Relaxed structures: F-43m ZnTe(110) on I-42d CuGaS2(110)

3 cells of ZnTe(110) on 2 of CuGaS2(110), with [1-1-2] along [1-10]; the film is strained by +0.7% and −0.7% in the plane and +0.1% along its normal. The learned potential PET-MAD placed the film on the substrate, for up to three pairs of terminations. DFT then relaxed up to 6 Å on each side of the interface, with the rest of the substrate held and the rest of the film rigid, and the same atoms of each slab alone.

The interface (24 Cu, 24 Ga, 48 S, 27 Te and 27 Zn atoms), relaxed in r2SCAN+rVV10:
150
Lattice="4.3727 6.0972 0 -8.5019 6.0972 0 0 0 56" pbc="T T F"
S -3.189 2.337 7.606
S -5.254 8.434 7.606
S -7.486 5.406 7.93
S -1.048 5.406 7.93
Cu -1.369 3.237 8.459
Ga -5.573 6.471 8.451
Ga 0.864 6.471 8.451
Cu -3.434 9.334 8.459
Cu -6.149 8.968 9.627
Cu 0.289 8.968 9.627
S 0.088 2.283 9.838
S -4.242 5.25 9.805
S 2.195 5.25 9.805
Ga -2.126 6.092 9.803
Ga 4.312 6.092 9.803
S -1.976 8.38 9.838
S -3.174 2.287 11.672
Ga -1.013 3.061 11.682
S -7.455 5.346 11.689
S -1.018 5.346 11.689
Cu -5.294 6.093 11.667
Cu 1.143 6.093 11.667
S -5.239 8.384 11.672
Ga -3.078 9.158 11.682
Cu 0 0 13.558
S 0.029 2.285 13.559
Ga -4.251 3.049 13.558
Ga 2.186 3.049 13.558
S -4.22 5.337 13.556
S 2.218 5.337 13.556
Cu -2.065 6.097 13.558
S -2.035 8.382 13.559
S -3.187 2.288 15.435
Cu -1.032 3.049 15.434
S -1.003 5.334 15.432
Ga -5.283 6.097 15.434
Ga 1.154 6.097 15.434
S -5.252 8.385 15.435
Cu -3.097 9.146 15.434
S -3.067 11.431 15.432
Ga 0 0 17.309
S 0.031 2.288 17.308
Cu -4.251 3.049 17.309
Cu 2.186 3.049 17.309
S -4.221 5.334 17.311
S 2.216 5.334 17.311
Ga -2.065 6.097 17.309
S -2.033 8.385 17.308
Ga -1.032 3.049 19.185
S -7.438 5.337 19.187
S -1.001 5.337 19.187
Cu -5.283 6.097 19.185
Cu 1.154 6.097 19.185
S -5.254 8.382 19.183
S 1.183 8.382 19.183
Ga -3.097 9.146 19.185
Cu 0 0 21.061
S 0.029 2.285 21.063
Ga -4.251 3.049 21.061
Ga 2.186 3.049 21.061
S -4.22 5.337 21.059
S 2.218 5.337 21.059
Cu -2.065 6.097 21.061
S -2.035 8.382 21.063
S -3.187 2.288 22.938
Cu -1.032 3.049 22.937
S -1.003 5.334 22.935
Ga -5.283 6.097 22.937
Ga 1.154 6.097 22.937
S -5.252 8.385 22.938
Cu -3.097 9.146 22.937
S -3.067 11.431 22.935
S 0.094 2.284 24.724
S 2.242 5.328 24.85
Ga -8.482 6.104 24.808
Ga -2.059 6.142 24.794
S -2.07 8.415 24.77
Cu 0.079 9.158 24.792
S -4.217 5.348 24.856
Cu -6.248 9.13 24.901
Ga -1.094 3.092 26.476
S -0.913 5.357 26.62
S 1.172 8.339 26.627
S -7.408 5.358 26.704
Ga -3.111 9.165 26.676
S -5.267 8.335 26.83
Cu -5.174 6.046 26.865
Cu 1.345 6.044 26.897
Cu -2.392 6.177 28.072
Cu 3.886 6.202 28.081
S -0.241 2.344 28.379
S -1.932 8.354 28.392
Ga -4.184 3.022 28.537
Ga 1.955 2.895 28.673
S -4.234 5.259 28.834
S 2.136 5.157 28.917
Zn 3.365 6.307 30.713
Te 1.248 7.998 30.846
Zn -4.846 6.009 31.016
Te -7.005 7.553 30.968
Te -3.11 7.883 31.314
Zn -0.893 6.71 31.561
Te 3.422 4.865 33.032
Zn 1.437 3.137 33.057
Zn -3.007 3.257 33.145
Te -0.764 4.65 33.117
Te -5.174 4.668 33.23
Zn -3.02 9.345 33.381
Zn -0.767 6.215 35.279
Zn -5.093 6.261 35.312
Zn 3.487 6.266 35.282
Te -7.219 7.8 35.279
Te 1.358 7.793 35.281
Te -2.929 7.737 35.414
Zn -2.982 3.21 37.458
Zn 1.31 3.21 37.458
Te -5.119 4.739 37.457
Te -0.828 4.739 37.457
Zn -2.9 9.308 37.458
Te -5.038 10.836 37.457
Zn -5.087 6.259 39.611
Zn -0.795 6.259 39.611
Zn 3.496 6.259 39.611
Te -7.224 7.787 39.61
Te -2.933 7.787 39.61
Te 1.359 7.787 39.61
Zn -2.982 3.21 41.763
Zn 1.31 3.21 41.763
Te -5.119 4.739 41.763
Te -0.828 4.739 41.763
Zn -2.9 9.308 41.763
Te -5.038 10.836 41.763
Zn -5.089 6.269 43.886
Zn -0.797 6.269 43.886
Zn 3.494 6.269 43.886
Te -7.228 7.803 43.928
Te -2.936 7.803 43.928
Te 1.355 7.803 43.928
Te -5.126 4.729 46.032
Te -0.834 4.729 46.032
Te -5.044 10.827 46.032
Zn -2.988 3.19 46.14
Zn 1.303 3.19 46.14
Zn -2.907 9.287 46.14
Zn -0.871 0.627 47.666
Zn -5.081 6.724 47.666
Zn -0.79 6.724 47.666
Te 1.276 1.849 48.399
Te -2.934 7.946 48.399
Te 1.357 7.946 48.399

The strained slab of F-43m ZnTe(110) alone (27 Te and 27 Zn atoms), relaxed in r2SCAN+rVV10:
54
Lattice="4.3727 6.0972 0 -8.5019 6.0972 0 0 0 30.72" pbc="T T F"
Te 1.274 1.849 6.572
Te -2.937 7.947 6.571
Te 1.353 7.946 6.572
Zn -0.875 0.633 7.304
Zn -5.084 6.729 7.303
Zn -0.794 6.73 7.304
Zn -2.981 3.195 8.831
Zn 1.31 3.195 8.831
Zn -2.9 9.292 8.831
Te -5.121 4.733 8.938
Te -0.829 4.733 8.939
Te -5.04 10.83 8.938
Te -7.224 7.806 11.039
Te -2.932 7.807 11.039
Te 1.359 7.806 11.04
Zn -5.083 6.273 11.084
Zn -0.792 6.273 11.084
Zn 3.499 6.273 11.084
Zn -2.98 3.209 13.208
Zn 1.312 3.209 13.208
Te -5.117 4.737 13.207
Te -0.826 4.737 13.207
Zn -2.899 9.306 13.208
Te -5.036 10.834 13.207
Zn -5.085 6.257 15.361
Zn -0.793 6.257 15.361
Zn 3.498 6.257 15.361
Te -7.222 7.786 15.36
Te -2.931 7.786 15.36
Te 1.361 7.786 15.36
Zn -2.98 3.209 17.514
Zn 1.312 3.209 17.514
Te -5.117 4.737 17.513
Te -0.826 4.737 17.513
Zn -2.899 9.306 17.514
Te -5.036 10.834 17.513
Zn -5.087 6.267 19.637
Zn -0.796 6.267 19.637
Zn 3.496 6.267 19.637
Te -7.226 7.801 19.678
Te -2.935 7.801 19.678
Te 1.357 7.801 19.678
Te -5.124 4.728 21.782
Te -0.832 4.728 21.782
Te -5.043 10.825 21.782
Zn -2.987 3.188 21.89
Zn 1.305 3.188 21.89
Zn -2.905 9.286 21.89
Zn -0.869 0.625 23.417
Zn -5.08 6.722 23.417
Zn -0.788 6.722 23.417
Te 1.278 1.847 24.149
Te -2.932 7.944 24.149
Te 1.359 7.944 24.149
